Relaxed surfaces of Mg2V3O8 (P63mc)

Miller indices refer to the conventional cell with roughly a = 5.9 Å, c = 9.5 Å. A slab's termination, or an adsorbate's site, needn't be the most stable one. Unless it was free, the lattice is the bulk crystal's, which may come from another functional.

A (0001) slab (8 Mg, 32 O and 12 V atoms, net moment 12 μB), relaxed in r2SCAN with the first 26 atoms held:
52
Lattice="5.7275 0 0 -2.8637 4.9601 0 0 0 32.6956" pbc="T T F"
Mg 2.864 1.653 12.013
O 0 0 12.64
O -1.291 2.561 12.678
O 1.291 2.561 12.678
O 0 4.798 12.678
V 0 1.552 13.776
V -1.52 4.184 13.776
V 1.52 4.184 13.776
O 1.401 0.809 14.763
O 4.327 0.809 14.763
O 0 3.307 14.785
O 2.864 3.343 14.763
Mg 2.864 1.653 15.949
Mg 0 3.307 16.746
O 0 0 17.374
O 2.864 0.162 17.411
O 1.573 2.399 17.411
O 4.155 2.399 17.411
V 1.344 0.776 18.509
V 4.384 0.776 18.509
V 2.864 3.408 18.509
O 0 1.617 19.496
O 2.864 1.653 19.518
O -1.463 4.151 19.496
O 1.463 4.151 19.496
Mg 0 3.307 20.683
O 0 0 7.87
O 2.864 0.172 7.966
O 1.581 2.394 7.966
O 4.147 2.394 7.966
Mg 0 3.307 8.521
V 1.391 0.803 8.916
V 4.336 0.803 8.916
V 2.864 3.354 8.916
O 0 1.667 9.942
O -1.42 4.127 9.942
O 1.42 4.127 9.942
O 2.864 1.653 10.036
Mg 0 3.307 11.268
Mg 2.864 1.653 21.444
O 0 0 22.163
O -1.314 2.548 22.176
O 1.314 2.548 22.176
O 0 4.824 22.176
V 0 1.586 23.278
V -1.49 4.167 23.278
V 1.49 4.167 23.278
O 0 3.307 24.231
O 1.338 0.773 24.344
O 4.389 0.773 24.344
O 2.864 3.415 24.344
Mg 2.864 1.653 24.92

A (10-10) slab (12 Mg, 48 O and 18 V atoms, net moment 18 μB), relaxed in r2SCAN with the first 30 atoms held:
78
Lattice="5.7275 0 0 0 9.4661 0 0 0 29.4404" pbc="T T F"
O 0 0.57 12.078
O 2.864 0.533 12.24
O 2.864 5.266 12.24
O 0 5.303 12.403
O 1.463 2.655 13.049
O 4.264 2.655 13.049
V 1.52 6.402 13.016
V 4.208 6.402 13.016
V 2.864 1.669 13.792
Mg 0 3.842 13.894
O 0 7.411 13.894
O 2.864 7.388 13.858
Mg 0 9.372 13.894
O 1.291 5.303 14.639
O 4.436 5.303 14.639
O 1.573 0.57 14.801
O 4.155 0.57 14.801
O 2.864 2.678 15.547
Mg 2.864 4.639 15.547
Mg 2.864 8.575 15.547
O 0 2.655 15.583
V 0 6.402 15.649
V 1.344 1.669 16.424
V 4.384 1.669 16.424
O 1.401 7.388 16.392
O 4.327 7.388 16.392
O 2.864 0.57 17.038
O 0 0.533 17.2
O 0 5.266 17.2
O 2.864 5.303 17.363
O 0 5.589 7.095
O 2.864 5.786 7.151
O 1.323 2.548 8.15
O 4.404 2.548 8.15
V 1.356 6.292 8.053
V 4.371 6.292 8.053
O 0 7.469 8.659
Mg 2.864 3.623 8.901
O 2.864 7.499 8.938
V 0 1.954 8.979
Mg 2.864 9.418 9.099
O 1.596 5.221 9.527
O 4.132 5.221 9.527
O 1.241 0.571 9.81
O 4.487 0.571 9.81
Mg 0 8.577 10.506
O 2.864 2.605 10.622
O 0 2.798 10.586
Mg 0 4.765 10.576
V 2.864 6.467 10.637
O 1.427 7.336 11.344
O 4.3 7.336 11.344
V 1.502 1.66 11.496
V 4.226 1.66 11.496
V 1.362 6.393 17.944
V 4.365 6.393 17.944
O 1.436 2.603 18.096
O 4.291 2.603 18.096
V 0 1.734 18.803
O 0 7.338 18.818
Mg 2.864 0.032 18.865
Mg 2.864 3.844 18.935
O 2.864 7.531 18.855
O 1.623 5.304 19.63
O 4.105 5.304 19.63
O 1.268 0.488 19.914
O 4.459 0.488 19.914
Mg 0 4.685 20.341
O 0 2.766 20.502
V 2.864 6.687 20.462
Mg 0 8.357 20.539
O 2.864 2.736 20.781
O 1.54 7.281 21.291
O 4.187 7.281 21.291
V 1.508 1.558 21.387
V 4.22 1.558 21.387
O 2.864 0.856 22.346
O 0 1.053 22.289

A (10-12) slab (16 Mg, 64 O and 24 V atoms, net moment 24 μB), relaxed in r2SCAN with the first 40 atoms held:
104
Lattice="5.7275 0 0 0 13.712 0 0 0 28.2158" pbc="T T F"
V 1.52 4.66 11.721
V 4.208 4.66 11.721
O 0 5.991 11.846
O 2.864 5.95 11.854
Mg 0 1.685 12.123
O 1.401 12.22 12.413
O 4.327 12.22 12.413
Mg 2.864 13.651 12.688
V 1.344 10.393 12.793
V 4.384 10.393 12.793
O 1.573 8.461 13.118
O 4.155 8.461 13.118
O 1.573 1.487 13.231
O 4.155 1.487 13.231
V 2.864 2.976 13.328
Mg 0 7.345 13.264
O 1.463 4.194 13.529
O 4.264 4.194 13.529
O 0 10.465 14.087
O 2.864 10.455 14.128
V 2.864 8.488 14.61
O 2.864 13.581 14.774
O 2.864 6.582 14.86
O 0 13.438 14.86
Mg 0 4.403 14.971
O 0 6.49 14.999
V 1.344 1.071 15.146
V 4.384 1.071 15.146
O 0 2.361 15.278
O 2.864 2.403 15.27
Mg 2.864 11.809 15.547
O 1.463 8.632 15.837
O 4.264 8.632 15.837
Mg 0 10.062 16.112
V 1.52 6.805 16.217
V 4.208 6.805 16.217
O 1.291 4.872 16.543
O 4.436 4.872 16.543
O 1.291 11.611 16.655
O 4.436 11.611 16.655
O 2.864 3.623 7.294
O 2.864 0.478 7.823
O 2.864 7.197 7.767
O 0 7.053 7.992
O 0 9.53 8.012
O 0 13.534 8.057
V 2.864 2.212 8.191
O 2.864 9.607 8.35
Mg 0 11.469 8.287
V 1.452 8.302 8.419
V 4.276 8.302 8.419
Mg 2.864 5.335 8.462
O 1.402 2.201 9.12
O 4.325 2.201 9.12
V 1.366 0.202 9.326
V 4.361 0.202 9.326
Mg 0 3.581 9.413
O 1.335 5.074 9.704
O 4.393 5.074 9.704
O 1.286 11.968 9.675
O 4.441 11.968 9.675
Mg 2.864 10.895 9.834
V 0 6.498 9.866
O 1.412 7.879 10.106
O 4.315 7.879 10.106
O 2.864 0.259 10.473
O 0 0.277 10.753
V 0 12.045 11.226
O 2.864 3.308 11.443
O 0 3.467 11.371
O 0 10.153 11.435
Mg 2.864 7.992 11.58
O 2.864 10.08 11.582
Mg 2.864 3.765 16.696
V 0 13.037 16.705
O 1.395 0.599 16.934
O 4.332 0.599 16.934
O 2.864 6.866 17.504
O 0 6.887 17.565
V 0 4.945 18.056
O 0 2.944 18.155
O 2.864 9.792 18.24
O 0 9.957 18.158
Mg 2.864 0.735 18.426
O 2.864 2.881 18.434
V 1.437 11.202 18.668
V 4.291 11.202 18.668
O 2.864 12.44 18.72
O 0 12.512 18.799
Mg 0 8.219 19.022
O 1.419 4.943 19.306
O 4.309 4.943 19.306
Mg 2.864 6.309 19.434
V 1.249 3.034 19.497
V 4.478 3.034 19.497
V 2.864 9.137 19.847
O 1.528 1.32 19.892
O 4.199 1.32 19.892
O 1.638 7.906 19.986
O 4.089 7.906 19.986
Mg 0 0.243 20.056
O 1.579 10.526 20.257
O 4.149 10.526 20.257
O 0 3.251 20.792

A (10-13) slab (16 Mg, 64 O and 24 V atoms, net moment 24 μB), relaxed in r2SCAN with the first 45 atoms held:
104
Lattice="5.7275 0 0 2.8637 17.6361 0 0 0 26.5926" pbc="T T F"
O 5.727 2.601 11.326
O 5.727 16.278 11.329
O 2.864 2.583 11.364
O 1.573 7.411 11.404
O 4.155 7.411 11.404
O 2.864 16.16 11.448
V 2.864 0.56 11.455
V 2.864 8.852 11.789
O 4.264 10.009 12.223
O 7.19 10.009 12.223
O 2.864 5.524 12.605
Mg 5.727 13.151 12.575
O 4.155 14.274 12.648
O 7.3 14.274 12.648
O 1.463 0.463 12.686
O 4.264 0.463 12.686
O 5.727 5.367 12.66
V 4.384 16.232 12.704
V 7.071 16.232 12.704
Mg 2.864 3.635 13.018
Mg 5.727 1.813 13.234
V 1.344 6.631 13.202
V 4.384 6.631 13.202
O 2.864 7.913 13.583
O 5.727 7.871 13.583
Mg 5.727 9.933 13.677
O 2.864 12.092 13.991
O 2.864 16.034 14.026
O 5.727 16.052 13.988
O 1.291 3.226 14.067
O 4.436 3.226 14.067
O 5.727 11.975 14.11
V 2.864 14.011 14.117
V 5.727 4.667 14.451
O 1.401 5.824 14.885
O 4.327 5.824 14.885
Mg 2.864 8.966 15.237
O 2.864 1.182 15.323
O 5.727 1.339 15.267
O 4.436 10.089 15.311
O 7.019 10.089 15.311
O 4.264 13.914 15.348
O 7.19 13.914 15.348
V 4.208 12.047 15.366
V 7.247 12.047 15.366
O 2.864 14.219 7.143
O 5.727 13.951 7.435
Mg 2.864 12.429 7.859
O 5.727 16.408 7.87
V 4.278 15.135 8.059
V 7.177 15.135 8.059
O 2.864 16.408 8.232
Mg 2.864 0.645 8.513
O 5.727 3.257 8.57
O 5.727 6.534 8.671
O 4.4 11.676 8.657
O 7.055 11.676 8.657
O 2.864 2.692 8.804
V 5.727 12.824 8.962
V 5.727 4.95 9.215
O 4.313 14.314 9.557
O 7.142 14.314 9.557
Mg 2.864 17.341 9.948
O 1.554 0.798 9.952
O 4.173 0.798 9.952
V 1.387 2.763 10.026
V 4.34 2.763 10.026
O 2.864 9.521 9.99
O 5.727 9.757 9.966
O 1.427 4.768 10.166
O 4.3 4.768 10.166
Mg 5.727 7.847 10.271
V 4.235 10.793 10.525
V 7.22 10.793 10.525
Mg 2.864 6.015 10.739
O 2.864 12.057 10.84
O 5.727 12.144 10.855
Mg 2.864 14.105 11.061
Mg 2.864 17.081 15.726
Mg 5.727 15.214 15.798
V 1.438 2.47 15.959
V 4.289 2.47 15.959
O 2.864 3.672 16.263
O 5.727 3.736 16.342
Mg 2.864 5.67 16.353
O 5.727 7.905 16.543
O 5.727 11.834 16.661
O 2.864 11.967 16.686
O 4.499 16.635 16.654
O 6.956 16.635 16.654
V 2.864 0.248 16.781
O 2.864 7.812 16.825
V 5.727 9.921 16.812
O 1.576 1.528 17.424
O 4.151 1.528 17.424
Mg 5.727 4.847 17.885
O 1.529 5.943 17.921
O 4.198 5.943 17.921
V 4.484 7.688 17.878
V 6.971 7.688 17.878
O 4.366 9.647 18.086
O 7.088 9.647 18.086
Mg 2.864 10.747 18.107
O 5.727 7.67 19.196
